Relaxed crystal structures

Pd5SbP (P4/mmm), relaxed in r2SCAN:
{"group": "P4/mmm", "cell": {"a": 3.957, "c": 7.057}, "sites": [["Pd", "1a", 0, 0, 0], ["Pd", "4i", 0, 0.5, 0.3016], ["Sb", "1c", 0.5, 0.5, 0], ["P", "1b", 0, 0, 0.5]]}

Pt5HgP (P4/mmm), relaxed in r2SCAN:
{"group": "P4/mmm", "cell": {"a": 3.934, "c": 7.196}, "sites": [["Pt", "1a", 0, 0, 0], ["Pt", "4i", 0, 0.5, 0.3028], ["Hg", "1c", 0.5, 0.5, 0], ["P", "1b", 0, 0, 0.5]]}

Pd5AgAs (P4/mmm), relaxed in r2SCAN:
{"group": "P4/mmm", "cell": {"a": 3.998, "c": 6.977}, "sites": [["Pd", "1a", 0, 0, 0], ["Pd", "4i", 0, 0.5, 0.2888], ["Ag", "1c", 0.5, 0.5, 0], ["As", "1b", 0, 0, 0.5]]}

Pt5HgP (P4/mmm), relaxed in PBEsol:
{"group": "P4/mmm", "cell": {"a": 3.92, "c": 7.118}, "sites": [["Pt", "1a", 0, 0, 0], ["Pt", "4i", 0, 0.5, 0.3016], ["Hg", "1c", 0.5, 0.5, 0], ["P", "1b", 0, 0, 0.5]]}

Pd5AgP (P4/mmm), relaxed in r2SCAN:
{"group": "P4/mmm", "cell": {"a": 3.927, "c": 6.932}, "sites": [["Pd", "1a", 0, 0, 0], ["Pd", "4i", 0, 0.5, 0.2995], ["Ag", "1c", 0.5, 0.5, 0], ["P", "1b", 0, 0, 0.5]]}

Pt5CdP (P4/mmm), relaxed in r2SCAN:
{"group": "P4/mmm", "cell": {"a": 3.935, "c": 7.1}, "sites": [["Pt", "1a", 0, 0, 0], ["Pt", "4i", 0, 0.5, 0.2989], ["Cd", "1c", 0.5, 0.5, 0], ["P", "1b", 0, 0, 0.5]]}
